Relaxed structures from a DFT study of TiI4 adsorbed on hydroxylated monoclinic HfO2(-111), with 2.3 terminal OH and 2.3 bridging OH per nm²

They can include metastable forms and reference structures, such as a clean host or a free molecule. Learned potentials proposed many of the starting structures, and made any amorphous part.

A slab (H12Hf36I4O78Ti), relaxed in r2SCAN+rVV10 with the first 45 atoms held:
131
Lattice="11.8704 0 0 -4.9449 11.0328 0 0 0 32" pbc="T T F"
H 5.751 0.775 5.004
H 0.148 4.439 5
H 6.411 8.122 5.001
O 6.536 0.742 5.556
O 0.933 4.409 5.553
O 7.196 8.091 5.554
H 7.313 2.317 5.789
H 1.708 5.995 5.787
H -3.897 9.674 5.787
O 7.827 3.063 6.194
O 2.221 6.74 6.193
O -3.384 10.418 6.194
O 10.59 0.437 6.717
O 4.985 4.115 6.717
O -0.62 7.793 6.717
O 4.18 0.523 6.891
O -1.425 4.201 6.891
O 4.84 7.878 6.891
O 1.743 1.992 7.309
Hf 9.5 2.307 7.263
O 8.008 5.67 7.308
Hf 3.895 5.984 7.263
O 2.403 9.348 7.307
Hf -1.71 9.662 7.263
Hf 6.26 0.164 7.485
O 8.253 0.694 7.528
Hf 3.756 2.563 7.468
Hf 0.655 3.841 7.484
O 2.648 4.372 7.528
Hf -1.849 6.241 7.467
Hf 6.92 7.519 7.484
O -2.957 8.05 7.527
Hf 4.416 9.918 7.467
Hf 0.508 0.409 7.787
Hf 6.774 4.087 7.787
Hf 1.168 7.764 7.787
O 5.817 2.115 8.188
O 0.213 5.793 8.187
O 6.478 9.47 8.187
O -0.555 2.245 8.378
O 5.71 5.923 8.378
O 0.104 9.6 8.378
O 8.502 3.201 8.729
O 2.897 6.879 8.728
O -2.708 10.556 8.728
O 3.7 2.78 9.437
O -1.904 6.438 9.43
O 4.36 10.114 9.433
O 6.61 0.146 9.79
O 1.016 3.829 9.793
O 7.274 7.514 9.794
O 0.206 0.298 9.944
O 6.467 3.983 9.945
O 0.86 7.651 9.933
Hf 5.486 1.99 10.308
Hf -0.101 5.648 10.29
Hf 6.146 9.333 10.287
Hf 0.385 9.631 10.539
O 4.219 0.415 10.597
Hf -0.266 2.287 10.568
O -1.38 4.089 10.599
Hf 5.993 5.965 10.582
O 4.883 7.765 10.606
O 9.634 1.666 10.682
Hf 8.519 3.479 10.743
O 4.034 5.364 10.711
O -1.604 9.041 10.664
Hf -2.698 10.87 10.742
Hf 2.907 7.172 10.755
Hf 8.355 0.113 10.977
Hf 2.766 3.794 11.007
Hf -2.842 7.472 10.963
O 8.043 5.464 11.328
O 2.413 9.142 11.343
O 1.763 1.803 11.354
O 7.243 1.953 11.495
O 1.641 5.634 11.51
O -3.99 9.316 11.537
O -1.047 6.688 11.825
O 4.538 2.986 11.864
O 5.208 10.305 11.859
O -0.284 2.573 12.596
O 6.046 6.307 12.634
O 0.338 9.866 12.569
O 8.834 3.518 12.913
O 3.224 7.222 12.945
O -2.396 10.879 12.888
O 3.058 11.018 13.039
O 2.421 3.649 13.1
O -3.187 7.359 13.053
Hf 7.774 5.327 13.433
Hf 1.459 1.698 13.508
Hf 2.11 9.05 13.495
O 5.593 1.372 13.731
Hf -3.6 9.305 13.698
Hf 7.597 1.906 13.797
O 0.006 5.069 13.768
Hf 1.997 5.597 13.824
Hf -1.087 6.908 13.778
Hf 5.149 10.586 13.808
O 0.245 0.092 13.932
Hf 4.492 3.2 13.862
O 6.526 3.749 13.911
O 0.913 7.447 13.995
O 6.32 8.73 14.021
Hf -0.601 10.835 14.045
Hf -1.268 3.491 14.108
Hf 4.951 7.169 14.129
O 9.676 1.525 14.344
O 4.095 5.241 14.304
O -1.63 8.921 14.434
O -2.316 5.407 14.453
O 3.903 9.074 14.502
O 3.246 1.623 14.565
O 0.43 2.696 15.11
O 1.043 10.036 15.082
O 6.833 6.143 15.222
H 0.952 3.426 15.535
H 1.587 10.792 15.48
O 7.301 1.127 15.655
O 1.76 4.99 15.73
O -3.746 9.264 15.946
H 8.005 1.19 16.306
H 2.524 4.968 16.316
H -3.028 8.852 16.447
H 7.299 8.978 16.365
Ti 6.75 5.542 16.85
I 8.895 3.755 17.02
I 5.039 3.473 17.118
I 4.55 7.3 17.148
I 8.043 7.062 18.619

A slab (H12Hf36I4O78Ti), relaxed in r2SCAN+rVV10 with the first 45 atoms held:
131
Lattice="11.8704 0 0 -4.9449 11.0328 0 0 0 32" pbc="T T F"
H 5.751 0.775 5.004
H 0.148 4.439 5
H 6.411 8.122 5.001
O 6.536 0.742 5.556
O 0.933 4.409 5.553
O 7.196 8.091 5.554
H 7.313 2.317 5.789
H 1.708 5.995 5.787
H -3.897 9.674 5.787
O 7.827 3.063 6.194
O 2.221 6.74 6.193
O -3.384 10.418 6.194
O 10.59 0.437 6.717
O 4.985 4.115 6.717
O -0.62 7.793 6.717
O 4.18 0.523 6.891
O -1.425 4.201 6.891
O 4.84 7.878 6.891
O 1.743 1.992 7.309
Hf 9.5 2.307 7.263
O 8.008 5.67 7.308
Hf 3.895 5.984 7.263
O 2.403 9.348 7.307
Hf -1.71 9.662 7.263
Hf 6.26 0.164 7.485
O 8.253 0.694 7.528
Hf 3.756 2.563 7.468
Hf 0.655 3.841 7.484
O 2.648 4.372 7.528
Hf -1.849 6.241 7.467
Hf 6.92 7.519 7.484
O -2.957 8.05 7.527
Hf 4.416 9.918 7.467
Hf 0.508 0.409 7.787
Hf 6.774 4.087 7.787
Hf 1.168 7.764 7.787
O 5.817 2.115 8.188
O 0.213 5.793 8.187
O 6.478 9.47 8.187
O -0.555 2.245 8.378
O 5.71 5.923 8.378
O 0.104 9.6 8.378
O 8.502 3.201 8.729
O 2.897 6.879 8.728
O -2.708 10.556 8.728
O 3.7 2.78 9.437
O -1.904 6.438 9.43
O 4.36 10.114 9.433
O 6.61 0.146 9.79
O 1.016 3.829 9.793
O 7.274 7.514 9.793
O 0.206 0.298 9.944
O 6.467 3.983 9.945
O 0.86 7.65 9.933
Hf 5.486 1.99 10.308
Hf -0.101 5.648 10.29
Hf 6.146 9.333 10.287
Hf 0.385 9.631 10.539
O 4.219 0.415 10.597
Hf -0.267 2.286 10.568
O -1.379 4.089 10.599
Hf 5.992 5.965 10.582
O 4.883 7.765 10.606
O 9.634 1.666 10.682
Hf 8.519 3.479 10.743
O 4.034 5.364 10.711
O -1.604 9.041 10.663
Hf -2.698 10.87 10.742
Hf 2.907 7.172 10.755
Hf 8.355 0.113 10.977
Hf 2.766 3.794 11.007
Hf -2.842 7.472 10.963
O 8.043 5.464 11.328
O 2.413 9.142 11.343
O 1.763 1.803 11.354
O 7.243 1.953 11.495
O 1.641 5.634 11.51
O -3.99 9.316 11.537
O -1.047 6.688 11.825
O 4.538 2.986 11.864
O 5.208 10.305 11.859
O -0.285 2.572 12.597
O 6.045 6.307 12.634
O 0.338 9.866 12.569
O 8.834 3.518 12.913
O 3.224 7.222 12.945
O -2.397 10.879 12.888
O 3.058 11.018 13.039
O 2.421 3.649 13.1
O -3.187 7.359 13.053
Hf 7.773 5.327 13.434
Hf 1.459 1.698 13.509
Hf 2.11 9.05 13.495
O 5.593 1.371 13.73
Hf -3.6 9.304 13.698
Hf 7.597 1.906 13.797
O 0.006 5.069 13.767
Hf 1.997 5.597 13.824
Hf -1.087 6.908 13.778
Hf 5.148 10.586 13.808
O 0.245 0.092 13.933
Hf 4.492 3.2 13.862
O 6.526 3.749 13.911
O 0.913 7.447 13.995
O 6.319 8.73 14.021
Hf -0.601 10.834 14.045
Hf -1.269 3.49 14.108
Hf 4.95 7.169 14.129
O 9.675 1.525 14.344
O 4.095 5.241 14.304
O -1.631 8.921 14.434
O -2.316 5.407 14.453
O 3.902 9.074 14.502
O 3.246 1.623 14.565
O 0.43 2.697 15.11
O 1.043 10.036 15.081
O 6.832 6.143 15.221
H 0.952 3.428 15.535
H 1.587 10.791 15.48
O 7.301 1.126 15.654
O 1.759 4.99 15.73
O -3.747 9.265 15.945
H 8.003 1.19 16.307
H 2.524 4.968 16.316
H -3.03 8.85 16.444
H 7.298 8.979 16.363
Ti 6.748 5.541 16.849
I 8.893 3.754 17.019
I 5.037 3.472 17.117
I 4.548 7.299 17.148
I 8.042 7.062 18.616

A slab (H12Hf36I4O78Ti), relaxed in r2SCAN+rVV10 with the first 45 atoms held:
131
Lattice="11.8704 0 0 -4.9449 11.0328 0 0 0 32" pbc="T T F"
H 5.751 0.775 5.004
H 0.148 4.439 5
H 6.411 8.122 5.001
O 6.536 0.742 5.556
O 0.933 4.409 5.553
O 7.196 8.091 5.554
H 7.313 2.317 5.789
H 1.708 5.995 5.787
H -3.897 9.674 5.787
O 7.827 3.063 6.194
O 2.221 6.74 6.193
O -3.384 10.418 6.194
O 10.59 0.437 6.717
O 4.985 4.115 6.717
O -0.62 7.793 6.717
O 4.18 0.523 6.891
O -1.425 4.201 6.891
O 4.84 7.878 6.891
O 1.743 1.992 7.309
Hf 9.5 2.307 7.263
O 8.008 5.67 7.308
Hf 3.895 5.984 7.263
O 2.403 9.348 7.307
Hf -1.71 9.662 7.263
Hf 6.26 0.164 7.485
O 8.253 0.694 7.528
Hf 3.756 2.563 7.468
Hf 0.655 3.841 7.484
O 2.648 4.372 7.528
Hf -1.849 6.241 7.467
Hf 6.92 7.519 7.484
O -2.957 8.05 7.527
Hf 4.416 9.918 7.467
Hf 0.508 0.409 7.787
Hf 6.774 4.087 7.787
Hf 1.168 7.764 7.787
O 5.817 2.115 8.188
O 0.213 5.793 8.187
O 6.478 9.47 8.187
O -0.555 2.245 8.378
O 5.71 5.923 8.378
O 0.104 9.6 8.378
O 8.502 3.201 8.729
O 2.897 6.879 8.728
O -2.708 10.556 8.728
O 3.701 2.782 9.428
O -1.905 6.453 9.44
O 4.366 10.117 9.436
O 6.617 0.136 9.782
O 1.006 3.841 9.783
O 7.284 7.517 9.812
O 0.204 0.289 9.944
O 6.47 3.988 9.943
O 0.86 7.655 9.94
Hf 5.494 1.982 10.29
Hf -0.117 5.659 10.306
Hf 6.149 9.331 10.292
Hf -0.267 2.283 10.536
Hf 0.389 9.631 10.547
O 4.221 0.416 10.577
O -1.388 4.088 10.595
Hf 5.997 5.971 10.588
O 4.884 7.767 10.597
O 9.634 1.66 10.684
Hf 8.509 3.479 10.748
O 4.034 5.369 10.708
O -1.597 9.04 10.693
Hf -2.69 10.873 10.736
Hf 2.909 7.176 10.758
Hf 8.356 0.108 10.986
Hf 2.756 3.806 10.976
Hf -2.829 7.458 11.008
O 1.772 1.812 11.318
O 8.03 5.462 11.361
O 2.425 9.142 11.357
O 7.23 1.94 11.481
O 1.637 5.642 11.506
O -3.976 9.314 11.558
O 4.545 2.999 11.832
O -1.067 6.66 11.875
O 5.204 10.284 11.872
O -0.266 2.576 12.551
O 6.029 6.328 12.642
O 0.389 9.932 12.565
O 8.795 3.475 12.888
O -2.382 10.936 12.878
O 3.225 7.22 12.956
O 8.029 0 13.067
O 2.415 3.66 13.06
O -3.2 7.332 13.118
Hf 1.485 1.719 13.484
Hf 7.744 5.329 13.476
Hf 2.113 9.044 13.506
O 5.603 1.392 13.72
Hf -3.58 9.343 13.678
O 0.232 0.133 13.847
Hf 7.588 1.917 13.807
Hf 4.495 3.218 13.795
O 0.005 5.064 13.771
Hf 1.994 5.602 13.811
Hf 5.158 10.596 13.823
Hf -1.121 6.867 13.873
Hf -1.253 3.454 14.03
O 6.513 3.774 13.998
O 0.902 7.45 13.998
Hf -0.599 10.853 14.04
O 6.354 8.787 14.104
Hf 4.969 7.182 14.16
O 4.1 5.218 14.294
O -1.563 8.926 14.263
O 9.673 1.558 14.413
O 9.517 5.244 14.479
O 3.917 9.066 14.509
O 3.273 1.682 14.558
O 0.424 2.688 15.086
O 1.054 10.068 15.098
O 6.86 6.374 15.214
H 0.945 3.432 15.499
H 1.576 10.806 15.515
O 7.298 1.301 15.718
O 1.746 4.933 15.702
O -3.221 10.028 15.804
H 8.047 1.299 16.32
H 2.496 4.96 16.305
H -2.672 9.365 16.277
H -3.94 10.244 16.426
Ti 7.059 6.607 16.95
I 4.267 6.932 17.107
I -2.028 7.027 17.076
I 7.121 4.261 18
I 6.957 8.926 18.457
